Relaxed structures from a DFT study of C on O's site next to a vacancy of O in HfZrO4 (Pc)

They can include metastable forms and reference structures, such as a clean host or a free molecule. Learned potentials proposed many of the starting structures, and made any amorphous part.

A periodic cell (CHf24O94Zr24, charge +2), relaxed in HSE06:
143
Lattice="-5.2703 -10.0914 5.0721 -5.2277 5.0457 -10.1443 5.2845 -5.0457 -10.1443" pbc="T T T"
Zr -0.102 -1.192 -17.765
O -1.369 -4.883 -16.461
O -1.332 0.172 -16.476
O -0.594 -2.216 -15.953
Hf -2.411 -6.22 -15.196
Hf 0.188 -3.924 -15.165
Hf -2.382 -1.172 -15.205
C 2.075 -2.82 -14.415
O -3.774 -0.183 -13.957
O -3.788 -5.218 -13.933
O -1.176 -4.857 -13.916
O -1.163 0.214 -13.944
O -4.519 -7.897 -13.452
O 0.85 -2.791 -13.489
O -1.895 -7.233 -13.421
O -4.5 -2.851 -13.398
O -1.821 -2.187 -13.42
Zr -2.761 -8.9 -12.712
Zr -5.383 -6.217 -12.678
Zr 2.469 -4.041 -12.683
Zr -2.745 -3.867 -12.664
Zr -2.762 1.2 -12.677
Zr -0.147 -6.285 -12.647
Zr -0.149 -1.09 -12.648
O -1.296 -9.791 -11.455
O -3.963 -10.307 -11.412
O 1.235 -5.257 -11.388
O -4.014 -5.235 -11.398
O -1.388 -4.871 -11.392
O 3.895 -4.906 -11.401
O -4.007 -0.185 -11.409
O -1.376 0.189 -11.409
O -3.322 -7.916 -10.882
O -5.964 -7.231 -10.874
O -3.33 -2.864 -10.873
O 1.917 -2.845 -10.944
O -5.969 -2.201 -10.872
O -0.695 -2.204 -10.913
O -0.681 -7.223 -10.806
O -3.319 2.178 -10.85
Hf -2.443 -11.054 -10.167
Hf -2.422 -1.212 -10.171
Hf -5.058 -8.874 -10.138
Hf 0.238 -8.91 -10.128
Hf -2.43 -6.22 -10.129
Hf 2.839 -6.232 -10.131
Hf -5.065 -3.875 -10.141
Hf 0.205 -3.876 -10.144
Hf -5.052 1.162 -10.133
O -1.171 -10.094 -8.855
O -3.807 -5.216 -8.868
O 1.456 -5.231 -8.875
O -6.449 -4.853 -8.884
O -1.179 -4.87 -8.87
O 4.073 -4.865 -8.882
O -3.788 -0.214 -8.901
O -6.402 0.174 -8.854
O -1.175 0.168 -8.897
O -3.802 -10.21 -8.835
O 0.742 -2.864 -8.365
O -1.894 -2.179 -8.356
O -4.543 -7.88 -8.337
O 0.719 -7.936 -8.302
O -1.894 -7.252 -8.343
O -7.18 -7.2 -8.331
O 3.375 -7.221 -8.336
O -4.545 -2.859 -8.339
O -7.184 -2.17 -8.317
O -4.479 2.154 -8.266
Zr -2.688 1.095 -7.736
Zr 2.532 -8.882 -7.579
Zr -5.405 -6.199 -7.603
Zr -0.127 -6.22 -7.603
Zr -8.043 -3.862 -7.614
Zr -2.769 -3.852 -7.601
Zr 2.504 -3.869 -7.602
Zr -5.39 -1.187 -7.579
Zr -0.116 -1.207 -7.593
Zr 0.01 -11.203 -7.498
Zr -2.774 -8.863 -7.542
O -1.407 0.2 -6.35
O -4.029 -10.252 -6.306
O 1.262 -10.227 -6.283
O -1.381 -9.911 -6.33
O -9.277 -5.219 -6.335
O -4.023 -5.211 -6.323
O 1.248 -5.228 -6.337
O -6.67 -4.829 -6.345
O -1.39 -4.848 -6.33
O -3.977 -0.026 -6.348
O -0.782 -12.328 -5.928
O -8.651 -2.796 -5.854
O -3.339 -7.882 -5.78
O 1.952 -7.886 -5.775
O -5.966 -7.217 -5.795
O -0.707 -7.223 -5.795
O -3.362 -2.808 -5.812
O 1.914 -2.843 -5.816
O -5.955 -2.171 -5.77
O -0.717 -2.187 -5.798
Hf 0.164 -13.968 -5.088
Hf -2.461 -11.28 -5.072
Hf -7.703 -6.214 -5.082
Hf -2.433 -6.194 -5.058
Hf -5.07 -3.87 -5.057
Hf 0.194 -3.875 -5.078
Hf -2.443 -1.159 -5.062
Hf -5.063 -8.881 -5.049
Hf 0.184 -8.867 -5.024
O -3.817 -10.263 -3.795
O -1.187 -9.915 -3.807
O -9.095 -5.223 -3.819
O -3.823 -5.241 -3.796
O -6.468 -4.888 -3.831
O -1.19 -4.865 -3.801
O -3.931 -0.371 -3.76
O -1.195 0.141 -3.802
O -1.906 -12.287 -3.308
O -7.193 -7.226 -3.263
O -1.916 -7.229 -3.27
O 0.711 -2.873 -3.275
O -1.928 -2.19 -3.254
O -4.57 -7.912 -3.244
O -4.581 -2.948 -3.213
Zr -2.79 -8.901 -2.518
Zr -5.423 -6.208 -2.526
Zr -0.156 -6.219 -2.522
Zr -2.782 -3.874 -2.523
Zr -0.143 -1.203 -2.527
O -4.056 -10.267 -1.253
O -1.425 -9.907 -1.262
O -4.029 -5.265 -1.227
O -1.401 -4.859 -1.245
O -3.407 -7.884 -0.708
O -6.172 -7.254 -0.749
O -3.349 -2.873 -0.702
O -0.708 -2.204 -0.7
Hf -2.478 -11.25 0.006
Hf -5.138 -8.892 -0.018
Hf -2.449 -6.224 0.01
O -3.858 -10.236 1.264
O -3.787 -5.201 1.305
O -4.711 -7.872 1.777

A periodic cell (CHf24O94Zr24), relaxed in HSE06:
143
Lattice="-5.2703 -10.0914 5.0721 -5.2277 5.0457 -10.1443 5.2845 -5.0457 -10.1443" pbc="T T T"
Zr -0.06 -1.248 -17.727
O -1.397 -4.918 -16.515
O -1.373 0.191 -16.463
O -0.729 -2.241 -16.003
Hf -2.385 -6.203 -15.208
Hf -2.377 -1.17 -15.211
Hf 0.372 -3.77 -15.149
O -1.124 -4.834 -13.956
O -3.764 -0.179 -13.957
O -3.761 -5.202 -13.935
O -1.121 0.172 -13.949
C 1.451 -2.535 -13.689
O -4.52 -7.879 -13.464
O -1.888 -7.228 -13.429
O -4.475 -2.836 -13.409
O -1.746 -2.224 -13.448
Zr -2.755 -8.899 -12.658
Zr -0.155 -6.257 -12.683
Zr -5.363 -6.215 -12.666
Zr -2.713 -3.853 -12.679
Zr 0.016 -1.203 -12.73
Zr -2.717 1.18 -12.687
Zr 2.446 -4.035 -12.596
O -4.06 -10.227 -11.378
O -1.43 -9.892 -11.374
O 1.229 -5.255 -11.391
O -4.013 -5.199 -11.401
O -1.381 -4.879 -11.402
O -3.986 -0.201 -11.434
O -1.356 0.217 -11.395
O 3.917 -4.925 -11.345
O -3.366 -7.836 -10.926
O -0.71 -7.268 -10.869
O -5.97 -7.19 -10.88
O -3.303 -2.848 -10.876
O -5.955 -2.189 -10.874
O -0.652 -2.209 -10.921
O -3.321 2.195 -10.924
O 1.947 -2.927 -10.757
Hf -2.385 -1.18 -10.179
Hf -5.053 1.142 -10.196
Hf -2.664 -11.318 -10.136
Hf 0.146 -8.965 -10.102
Hf -5.077 -8.843 -10.116
Hf 2.845 -6.269 -10.111
Hf -2.431 -6.215 -10.145
Hf -5.053 -3.854 -10.138
Hf 0.194 -3.867 -10.106
O -3.751 -10.016 -8.901
O 1.458 -5.258 -8.867
O -3.796 -5.205 -8.873
O -1.176 -4.891 -8.864
O -6.454 -4.845 -8.881
O -3.799 -0.216 -8.909
O -1.154 0.15 -8.889
O -6.409 0.166 -8.897
O -1.184 -10.223 -8.833
O 4.109 -4.904 -8.848
O -4.534 2.189 -8.505
O -1.872 -7.278 -8.391
O -7.165 -7.215 -8.365
O -1.889 -2.197 -8.368
O 0.681 -7.965 -8.305
O -4.534 -7.821 -8.32
O 3.362 -7.238 -8.347
O -4.547 -2.867 -8.326
O 0.712 -2.889 -8.304
O -7.19 -2.185 -8.341
Zr -2.774 1.152 -7.691
Zr 2.531 -8.892 -7.578
Zr -5.409 -6.19 -7.601
Zr -0.12 -6.233 -7.595
Zr -8.05 -3.858 -7.603
Zr -2.769 -3.853 -7.602
Zr 2.511 -3.879 -7.605
Zr -5.399 -1.172 -7.584
Zr -0.13 -1.191 -7.596
Zr 0.018 -11.221 -7.501
Zr -2.739 -8.867 -7.543
O -3.984 -10.277 -6.319
O 1.257 -10.228 -6.277
O -1.352 -9.901 -6.308
O -9.287 -5.224 -6.323
O -4.029 -5.222 -6.316
O 1.235 -5.226 -6.334
O -1.399 -4.859 -6.334
O -6.685 -4.834 -6.322
O -4.001 -0.155 -6.32
O -1.413 0.182 -6.344
O -3.482 2.335 -6.189
O -0.805 -12.359 -5.953
O -8.661 -2.782 -5.864
O -3.34 -7.889 -5.768
O 1.907 -7.87 -5.798
O -5.961 -7.216 -5.809
O -0.727 -7.228 -5.801
O -3.344 -2.852 -5.795
O 1.922 -2.843 -5.808
O -5.966 -2.207 -5.785
O -0.717 -2.184 -5.786
Hf 0.172 -13.981 -5.064
Hf -2.443 -11.284 -5.063
Hf -5.079 -8.904 -5.071
Hf -7.702 -6.234 -5.073
Hf -2.447 -6.192 -5.051
Hf 0.201 -3.868 -5.076
Hf -2.451 -1.183 -5.079
Hf 0.19 -8.87 -5.034
Hf -5.078 -3.882 -5.049
O -3.812 -10.272 -3.801
O -1.174 -9.926 -3.799
O -9.053 -5.209 -3.792
O -3.816 -5.233 -3.772
O -6.443 -4.883 -3.784
O -1.184 -4.863 -3.809
O -3.871 -0.268 -3.774
O -1.246 0.221 -3.781
O -1.9 -12.285 -3.286
O -7.148 -7.26 -3.335
O -1.903 -7.241 -3.278
O 0.71 -2.869 -3.282
O -1.935 -2.172 -3.265
O -4.568 -7.914 -3.237
O -4.561 -2.895 -3.25
Zr -2.793 -8.903 -2.53
Zr -5.463 -6.243 -2.48
Zr -0.153 -6.22 -2.538
Zr -2.803 -3.852 -2.506
Zr -0.156 -1.201 -2.53
O -4.048 -10.272 -1.259
O -1.424 -9.88 -1.26
O -1.431 -4.89 -1.278
O -4.082 -5.248 -1.218
O -0.756 -2.255 -0.781
O -3.401 -7.884 -0.724
O -6.135 -7.27 -0.663
O -3.389 -2.886 -0.69
Hf -2.473 -11.244 -0.003
Hf -5.129 -8.908 -0.017
Hf -2.459 -6.224 0.008
O -3.868 -10.25 1.27
O -3.788 -5.212 1.305
O -4.684 -7.892 1.782

A periodic cell (CHf24O94Zr24, charge -2), relaxed in HSE06:
143
Lattice="-5.2703 -10.0914 5.0721 -5.2277 5.0457 -10.1443 5.2845 -5.0457 -10.1443" pbc="T T T"
Zr -0.119 -1.178 -17.768
O -1.366 -4.854 -16.473
O -1.363 0.195 -16.507
O -0.677 -2.179 -15.939
Hf -2.414 -6.206 -15.213
Hf 0.216 -3.867 -15.206
Hf -2.411 -1.167 -15.229
O -1.166 0.183 -13.973
O -3.803 -5.239 -13.939
O -1.202 -4.845 -13.947
O -3.785 -0.212 -13.948
O -4.529 -7.925 -13.375
O -1.901 -7.218 -13.402
O -4.526 -2.888 -13.398
O 0.727 -2.86 -13.427
O -1.901 -2.17 -13.41
Zr -2.746 -8.915 -12.663
Zr -5.378 -6.225 -12.66
Zr -0.132 -6.226 -12.683
Zr -2.75 -3.862 -12.679
Zr 2.545 -3.927 -12.685
Zr -0.118 -1.189 -12.696
Zr -2.768 1.19 -12.696
O -4.014 -10.271 -11.408
O -1.386 -9.911 -11.393
O -3.996 -5.227 -11.391
O 1.268 -5.249 -11.394
O -1.37 -4.858 -11.405
O -4.007 -0.176 -11.409
O -1.374 0.189 -11.423
O -3.308 -7.897 -10.854
O -3.312 -2.849 -10.876
O -5.929 -2.185 -10.852
O -0.679 -2.188 -10.881
O -3.331 2.204 -10.878
O -5.933 -7.223 -10.849
O -0.69 -7.228 -10.849
O 1.967 -2.885 -10.763
Hf 2.816 -6.208 -10.175
Hf -2.418 -1.166 -10.159
Hf -2.419 -11.287 -10.115
Hf -5.048 -8.914 -10.149
Hf 0.21 -8.912 -10.143
Hf -2.416 -6.208 -10.126
Hf -5.041 -3.865 -10.128
Hf 0.221 -3.867 -10.139
Hf -5.061 1.184 -10.143
O -3.814 -10.252 -8.885
O -1.173 -9.876 -8.875
O -3.786 -5.207 -8.859
O 1.44 -5.23 -8.864
O -6.401 -4.862 -8.868
O -1.165 -4.866 -8.875
O 4.065 -4.859 -8.943
O -3.801 -0.176 -8.886
O -6.424 0.194 -8.868
O -1.182 0.181 -8.903
O -1.908 -2.178 -8.374
O -1.936 -12.172 -8.273
O -4.53 -7.91 -8.334
O 0.719 -7.908 -8.329
O -7.15 -7.22 -8.33
O -1.912 -7.216 -8.323
O 3.34 -7.2 -8.292
O -4.528 -2.854 -8.333
O 0.711 -2.876 -8.32
O -7.134 -2.167 -8.332
O -4.538 2.183 -8.343
Zr -0.151 -11.272 -7.612
Zr -2.758 -8.915 -7.605
Zr 2.493 -8.893 -7.601
Zr -5.384 -6.225 -7.598
Zr -0.137 -6.22 -7.602
Zr 2.477 -3.858 -7.616
Zr -8.017 -3.844 -7.597
Zr -2.761 -3.826 -7.558
Zr -5.378 -1.167 -7.592
Zr -0.148 -1.179 -7.602
Zr -2.767 1.175 -7.598
O -1.383 0.173 -6.379
O -4.016 -10.292 -6.339
O 1.234 -10.273 -6.324
O -1.391 -9.899 -6.318
O -9.298 -5.192 -6.319
O -4.027 -5.245 -6.319
O 1.231 -5.227 -6.326
O -6.652 -4.859 -6.324
O -1.405 -4.886 -6.33
O -4.024 -0.151 -6.34
O -0.727 -2.234 -5.861
O -0.706 -12.299 -5.8
O -3.334 -7.915 -5.796
O 1.921 -7.905 -5.776
O -5.964 -7.237 -5.788
O -0.704 -7.247 -5.792
O -3.354 -2.868 -5.786
O 1.938 -2.866 -5.79
O -8.576 -2.842 -5.778
O -5.962 -2.178 -5.783
O -3.343 2.201 -5.802
Hf 0.201 -13.951 -5.064
Hf -2.441 -11.276 -5.063
Hf -5.068 -8.925 -5.08
Hf 0.179 -8.926 -5.066
Hf -7.698 -6.216 -5.068
Hf -2.438 -6.235 -5.065
Hf -5.057 -3.861 -5.059
Hf 0.179 -3.857 -5.056
Hf -2.381 -1.107 -4.978
O -3.826 -10.276 -3.808
O -1.189 -9.922 -3.797
O -3.823 -5.25 -3.8
O -9.075 -5.227 -3.797
O -6.454 -4.875 -3.794
O -1.176 -4.925 -3.812
O -3.928 -0.244 -3.806
C -1.23 0.205 -3.677
O -4.56 -7.923 -3.271
O -7.185 -7.226 -3.266
O -1.918 -7.249 -3.263
O 0.733 -2.898 -3.298
O -1.89 -2.332 -3.321
O -1.918 -12.257 -3.237
O -4.579 -2.904 -3.23
Zr -2.795 -8.913 -2.509
Zr -5.418 -6.249 -2.511
Zr -0.145 -6.242 -2.527
Zr -2.788 -3.894 -2.528
Zr -0.183 -1.16 -2.508
O -1.399 -9.903 -1.25
O -1.41 -4.873 -1.254
O -4.032 -10.307 -1.249
O -4.052 -5.255 -1.244
O -3.318 -7.895 -0.745
O -5.985 -7.242 -0.706
O -3.35 -2.874 -0.727
O -0.751 -2.175 -0.661
Hf -2.456 -11.262 0.01
Hf -2.463 -6.235 0.014
Hf -5.124 -8.968 0.068
O -3.76 -10.238 1.278
O -3.82 -5.198 1.268
O -4.494 -7.834 1.792

A periodic cell (CHf24O94Zr24, charge +2), relaxed in DD-r2SCAN (20.5% exact exchange):
143
Lattice="-5.2573 -10.0683 5.0593 -5.2122 5.0342 -10.1186 5.2723 -5.0342 -10.1186" pbc="T T T"
Zr -0.1 -1.19 -17.725
O -1.356 -4.873 -16.421
O -1.319 0.172 -16.436
O -0.591 -2.211 -15.905
Hf -2.402 -6.208 -15.16
Hf -2.374 -1.171 -15.17
Hf 0.189 -3.92 -15.13
C 2.08 -2.818 -14.386
O -3.782 -5.217 -13.903
O -1.174 -4.843 -13.886
O -3.769 -0.195 -13.926
O -1.163 0.213 -13.914
O 0.845 -2.794 -13.454
O -4.513 -7.893 -13.411
O -1.897 -7.208 -13.378
O -4.494 -2.86 -13.356
O -1.822 -2.178 -13.38
Zr -2.751 -8.885 -12.684
Zr 2.47 -4.033 -12.653
Zr -0.142 -6.275 -12.616
Zr -5.365 -6.205 -12.648
Zr -2.735 -3.863 -12.634
Zr -0.143 -1.093 -12.621
Zr -2.749 1.19 -12.647
O -3.947 -10.288 -11.388
O -1.285 -9.77 -11.426
O 1.242 -5.252 -11.362
O -3.994 -5.23 -11.371
O -1.374 -4.861 -11.365
O 3.895 -4.896 -11.374
O -3.985 -0.192 -11.381
O -1.361 0.189 -11.381
O 1.916 -2.845 -10.909
O -0.688 -2.2 -10.877
O -3.308 -7.906 -10.844
O -5.943 -7.214 -10.836
O -0.673 -7.206 -10.767
O -3.315 -2.865 -10.835
O -5.947 -2.196 -10.834
O -3.304 2.165 -10.812
Hf -2.435 -11.03 -10.146
Hf -5.044 -8.86 -10.115
Hf 0.238 -8.896 -10.104
Hf -2.423 -6.207 -10.107
Hf 2.832 -6.22 -10.108
Hf -5.05 -3.872 -10.118
Hf 0.204 -3.874 -10.121
Hf -2.414 -1.21 -10.147
Hf -5.037 1.153 -10.109
O -3.803 -5.216 -8.851
O 1.446 -5.23 -8.858
O -1.182 -4.854 -8.853
O -6.438 -4.839 -8.866
O 4.055 -4.85 -8.866
O -3.784 -0.223 -8.88
O -1.176 0.17 -8.88
O -3.795 -10.195 -8.82
O -1.174 -10.066 -8.834
O -6.391 0.177 -8.836
O -4.537 -7.878 -8.307
O 0.709 -7.935 -8.272
O -7.167 -7.178 -8.302
O -1.895 -7.227 -8.314
O 3.355 -7.197 -8.307
O -4.539 -2.868 -8.31
O 0.734 -2.872 -8.338
O -7.169 -2.158 -8.289
O -1.895 -2.167 -8.328
O -4.476 2.136 -8.238
Zr -2.681 1.092 -7.715
Zr 2.527 -8.868 -7.563
Zr -5.388 -6.188 -7.586
Zr -0.125 -6.209 -7.588
Zr -8.019 -3.858 -7.599
Zr 2.499 -3.866 -7.586
Zr -2.759 -3.849 -7.586
Zr -5.372 -1.186 -7.562
Zr -0.113 -1.206 -7.577
Zr 0.011 -11.182 -7.484
Zr -2.763 -8.849 -7.527
O -4.008 -10.237 -6.294
O 1.266 -10.212 -6.271
O -1.368 -9.89 -6.314
O -9.243 -5.214 -6.322
O -4.003 -5.208 -6.309
O 1.254 -5.224 -6.322
O -6.642 -4.818 -6.331
O -1.378 -4.839 -6.317
O -3.96 -0.035 -6.33
O -1.396 0.197 -6.335
O -0.778 -12.302 -5.906
O -3.325 -7.874 -5.755
O -5.946 -7.2 -5.769
O -0.701 -7.207 -5.77
O -8.625 -2.797 -5.83
O -3.35 -2.81 -5.788
O 1.913 -2.845 -5.791
O -0.712 -2.184 -5.773
O 1.95 -7.877 -5.749
O -5.936 -2.167 -5.745
Hf 0.164 -13.943 -5.079
Hf -2.454 -11.255 -5.06
Hf -7.682 -6.201 -5.073
Hf 0.194 -3.873 -5.067
Hf -2.436 -1.16 -5.051
Hf -5.049 -8.868 -5.041
Hf 0.184 -8.854 -5.016
Hf -2.427 -6.183 -5.049
Hf -5.056 -3.867 -5.048
O -3.814 -10.251 -3.791
O -1.191 -9.888 -3.802
O -9.078 -5.222 -3.816
O -3.821 -5.24 -3.792
O -6.459 -4.872 -3.825
O -1.193 -4.851 -3.797
O -3.921 -0.373 -3.757
O -1.192 0.137 -3.798
O -1.908 -12.252 -3.292
O -1.919 -7.205 -3.253
O 0.703 -2.884 -3.259
O -4.566 -7.909 -3.229
O -7.184 -7.201 -3.246
O -4.575 -2.953 -3.199
O -1.93 -2.18 -3.237
Zr -2.78 -8.885 -2.515
Zr -5.406 -6.197 -2.523
Zr -0.153 -6.207 -2.52
Zr -2.773 -3.872 -2.519
Zr -0.139 -1.205 -2.523
O -4.038 -10.25 -1.252
O -1.413 -9.885 -1.26
O -4.011 -5.26 -1.227
O -1.388 -4.848 -1.244
O -3.393 -7.874 -0.695
O -6.15 -7.239 -0.739
O -3.337 -2.875 -0.691
O -0.702 -2.199 -0.686
Hf -2.472 -11.227 0.003
Hf -5.124 -8.88 -0.02
Hf -2.441 -6.211 0.007
O -3.853 -10.225 1.256
O -3.784 -5.2 1.295
O -4.704 -7.87 1.78

A periodic cell (CHf24O94Zr24), relaxed in DD-r2SCAN (20.5% exact exchange):
143
Lattice="-5.2573 -10.0683 5.0593 -5.2122 5.0342 -10.1186 5.2723 -5.0342 -10.1186" pbc="T T T"
Zr -0.055 -1.246 -17.675
O -1.38 -4.898 -16.462
O -1.36 0.194 -16.417
O -0.728 -2.233 -15.947
Hf -2.377 -6.186 -15.164
Hf -2.373 -1.164 -15.17
Hf 0.368 -3.768 -15.113
O -3.757 -5.196 -13.898
O -1.125 -4.813 -13.916
O -3.764 -0.188 -13.92
O -1.127 0.181 -13.914
C 1.446 -2.533 -13.648
O -4.514 -7.871 -13.417
O -1.89 -7.2 -13.381
O -4.473 -2.842 -13.359
O -1.754 -2.204 -13.398
Zr 0.015 -1.196 -12.694
Zr -2.709 1.176 -12.652
Zr -2.748 -8.879 -12.621
Zr -5.346 -6.198 -12.628
Zr -0.151 -6.242 -12.644
Zr 2.445 -4.025 -12.559
Zr -2.706 -3.844 -12.641
O -3.994 -5.189 -11.367
O 1.234 -5.248 -11.356
O -1.37 -4.864 -11.366
O -3.966 -0.205 -11.401
O -1.344 0.218 -11.365
O -4.044 -10.201 -11.345
O -1.421 -9.868 -11.337
O 3.917 -4.913 -11.312
O -3.356 -7.818 -10.884
O -0.647 -2.201 -10.878
O -3.309 2.186 -10.881
O -5.951 -7.167 -10.834
O -0.705 -7.249 -10.824
O -3.292 -2.846 -10.829
O -5.936 -2.179 -10.828
O 1.947 -2.925 -10.709
Hf -2.378 -1.175 -10.15
Hf -5.04 1.136 -10.167
Hf -2.657 -11.292 -10.105
Hf 0.145 -8.947 -10.07
Hf -5.065 -8.823 -10.088
Hf 2.837 -6.252 -10.082
Hf -2.425 -6.197 -10.114
Hf 0.193 -3.862 -10.075
Hf -5.041 -3.847 -10.108
O -3.748 -9.996 -8.877
O -6.445 -4.825 -8.857
O -3.797 -0.224 -8.885
O -6.401 0.174 -8.87
O -1.158 0.156 -8.867
O -1.189 -10.193 -8.804
O 1.445 -5.254 -8.842
O -3.795 -5.201 -8.848
O -1.181 -4.872 -8.838
O 4.091 -4.886 -8.825
O -4.531 2.173 -8.475
O -1.874 -7.25 -8.356
O 0.67 -7.959 -8.267
O -4.529 -7.814 -8.281
O -7.155 -7.187 -8.328
O 3.345 -7.209 -8.311
O -4.543 -2.871 -8.289
O 0.702 -2.894 -8.267
O -7.177 -2.168 -8.304
O -1.891 -2.182 -8.333
Zr -2.768 1.15 -7.671
Zr 2.526 -8.872 -7.555
Zr -5.395 -6.174 -7.578
Zr -0.12 -6.218 -7.571
Zr 2.505 -3.872 -7.583
Zr -8.029 -3.85 -7.581
Zr -2.761 -3.846 -7.578
Zr -5.383 -1.169 -7.563
Zr -0.13 -1.187 -7.574
Zr 0.017 -11.196 -7.477
Zr -2.73 -8.85 -7.521
O -3.966 -10.257 -6.298
O 1.262 -10.208 -6.257
O -1.341 -9.877 -6.285
O -9.255 -5.215 -6.302
O -4.011 -5.214 -6.294
O 1.239 -5.218 -6.313
O -6.66 -4.818 -6.301
O -1.388 -4.845 -6.313
O -3.983 -0.157 -6.3
O -1.405 0.185 -6.324
O -3.48 2.335 -6.173
O -0.803 -12.329 -5.922
O 1.902 -7.855 -5.766
O -5.942 -7.196 -5.778
O -0.723 -7.208 -5.768
O -8.636 -2.777 -5.834
O -3.333 -2.849 -5.763
O 1.919 -2.841 -5.775
O -5.947 -2.196 -5.754
O -0.712 -2.175 -5.754
O -3.326 -7.876 -5.735
Hf -5.066 -8.885 -5.054
Hf -7.682 -6.217 -5.058
Hf 0.198 -3.862 -5.06
Hf -2.446 -1.178 -5.061
Hf 0.172 -13.952 -5.046
Hf -2.439 -11.257 -5.043
Hf 0.188 -8.853 -5.018
Hf -2.444 -6.176 -5.034
Hf -5.066 -3.875 -5.032
O -3.811 -10.256 -3.789
O -1.18 -9.896 -3.787
O -9.037 -5.205 -3.78
O -3.818 -5.229 -3.76
O -6.436 -4.862 -3.772
O -1.192 -4.843 -3.797
O -3.866 -0.271 -3.763
O -1.247 0.222 -3.772
O -1.903 -12.245 -3.26
O -7.137 -7.234 -3.317
O -1.908 -7.212 -3.254
O 0.7 -2.875 -3.26
O -4.565 -7.906 -3.215
O -4.558 -2.898 -3.228
O -1.939 -2.158 -3.241
Zr -2.785 -8.884 -2.52
Zr -5.449 -6.226 -2.471
Zr -0.153 -6.204 -2.529
Zr -2.796 -3.846 -2.495
Zr -0.154 -1.199 -2.52
O -4.031 -10.252 -1.252
O -1.414 -9.853 -1.251
O -1.422 -4.877 -1.269
O -4.067 -5.239 -1.209
O -0.754 -2.249 -0.764
O -3.391 -7.869 -0.705
O -3.38 -2.884 -0.67
O -6.121 -7.252 -0.646
Hf -2.47 -11.215 0.002
Hf -5.118 -8.891 -0.013
Hf -2.456 -6.208 0.012
O -3.867 -10.234 1.268
O -3.787 -5.207 1.303
O -4.679 -7.885 1.79
